Relaxed structures: P63/mmc InSe(0001) on P4/mmm K2PdCl4(100)

4 cells of InSe(0001) on 2 of K2PdCl4(100), with [1-100] along [010]; the film is strained by +0.4% and −0.4% in the plane and +0.1% along its normal. The learned potential PET-MAD placed the film on the substrate, for up to three pairs of terminations. DFT then relaxed up to 6 Å on each side of the interface, with the rest of the substrate held and the rest of the film rigid, and the same atoms of each slab alone.

The interface (24 Cl, 24 In, 12 K, 6 Pd and 24 Se atoms), relaxed in r2SCAN+rVV10:
90
Lattice="0 7.0043 0 -8.0222 0 0 0 0 60.48" pbc="T T F"
K -2.008 0 7.859
Cl -4.009 1.66 9.348
Cl -0.001 1.656 9.347
Cl -0.008 5.348 9.345
Cl -4.018 5.352 9.344
Pd -8.006 0.001 10.973
Pd -4.025 0.002 10.973
K -6.017 3.504 10.963
K -2.009 3.506 11.043
Cl -8.007 1.637 12.618
Cl -4.025 1.638 12.619
Cl -8.008 5.367 12.619
Cl -4.026 5.368 12.618
K -6.017 0 14.47
K -2.006 0 14.47
Cl -4.011 1.637 16.335
Cl 0 1.637 16.335
Cl -4.011 5.367 16.335
Cl 0 5.367 16.335
Pd -4.011 0 17.973
Pd 0 0 17.973
K -6.017 3.502 17.973
K -2.006 3.502 17.973
Cl -4.011 1.637 19.61
Cl 0 1.637 19.61
Cl -4.011 5.367 19.61
Cl 0 5.367 19.61
K -6.017 0 21.475
K -2.006 0 21.475
Cl -4.004 1.627 23.339
Cl -0.005 1.628 23.339
Cl -4.011 5.366 23.327
Cl -0.001 5.367 23.329
K -2.005 3.496 24.923
K -6.017 3.487 24.959
Pd -3.95 6.992 24.975
Pd -0.06 6.994 24.977
Cl -3.913 1.647 26.607
Cl -0.093 1.649 26.608
Cl -3.938 5.318 26.585
Cl -0.074 5.321 26.587
K -6.015 0.005 27.87
Se -2.004 2.51 30.311
Se -6.014 2.525 30.373
Se -3.999 6.016 30.402
Se -0.007 6.016 30.402
In -3.988 1.364 31.629
In -0.019 1.364 31.629
In -2.003 4.794 31.634
In -6.014 4.854 31.657
In -4.008 1.347 34.418
In -0.001 1.347 34.418
In -6.016 4.841 34.434
In -2.005 4.842 34.422
Se -6.016 2.516 35.686
Se -2.005 2.516 35.686
Se -4.01 6.018 35.686
Se 0.001 6.018 35.686
Se -8.009 1.327 38.824
Se -3.998 1.327 38.824
Se -6.003 4.829 38.824
Se -1.992 4.829 38.824
In -6.004 2.502 40.092
In -1.993 2.502 40.092
In -8.009 6.005 40.092
In -3.998 6.005 40.092
In -6.011 2.507 42.883
In -2 2.507 42.883
In -8.016 6.01 42.883
In -4.005 6.01 42.883
Se -8.017 1.333 44.148
Se -4.006 1.333 44.148
Se -6.011 4.835 44.148
Se -2 4.835 44.148
Se -6.016 2.508 47.282
Se -2.005 2.508 47.282
Se -8.021 6.01 47.282
Se -4.01 6.01 47.282
In -8.021 1.333 48.55
In -4.01 1.333 48.55
In -6.016 4.835 48.55
In -2.005 4.835 48.55
In -8.017 1.342 51.342
In -4.006 1.342 51.342
In -6.011 4.844 51.342
In -2 4.844 51.342
Se -6.011 2.518 52.613
Se -2 2.518 52.613
Se -8.017 6.02 52.613
Se -4.005 6.02 52.613

The strained slab of P63/mmc InSe(0001) alone (24 In and 24 Se atoms), relaxed in r2SCAN+rVV10:
48
Lattice="0 7.0043 0 -8.0222 0 0 0 0 35.84" pbc="T T F"
Se -6.013 2.518 6.792
Se -2.002 2.519 6.791
Se -8.018 6.02 6.792
Se -4.007 6.022 6.792
In -8.02 1.345 8.061
In -4.007 1.347 8.061
In -6.013 4.847 8.061
In -2.002 4.848 8.061
In -4.012 1.337 10.856
In -0.002 1.337 10.856
In -6.018 4.84 10.856
In -2.007 4.84 10.856
Se -6.019 2.512 12.122
Se -2.007 2.512 12.122
Se -4.013 6.014 12.122
Se -0.002 6.014 12.122
Se -8.011 1.323 15.26
Se -4 1.323 15.26
Se -6.006 4.825 15.26
Se -1.995 4.825 15.26
In -6.006 2.499 16.529
In -1.995 2.499 16.529
In -8.012 6.001 16.529
In -4.001 6.001 16.529
In -6.013 2.504 19.319
In -2.002 2.504 19.319
In -8.019 6.006 19.319
In -4.008 6.006 19.319
Se -8.02 1.329 20.584
Se -4.008 1.329 20.584
Se -6.014 4.831 20.584
Se -2.003 4.831 20.584
Se -6.018 2.504 23.719
Se -2.007 2.504 23.719
Se -4.013 6.006 23.719
Se -0.002 6.006 23.719
In -4.013 1.33 24.987
In -0.002 1.33 24.987
In -6.018 4.832 24.987
In -2.007 4.832 24.987
In -8.02 1.339 27.778
In -4.008 1.339 27.778
In -6.014 4.841 27.778
In -2.003 4.841 27.778
Se -6.014 2.514 29.049
Se -2.003 2.514 29.049
Se -8.019 6.016 29.049
Se -4.008 6.016 29.049
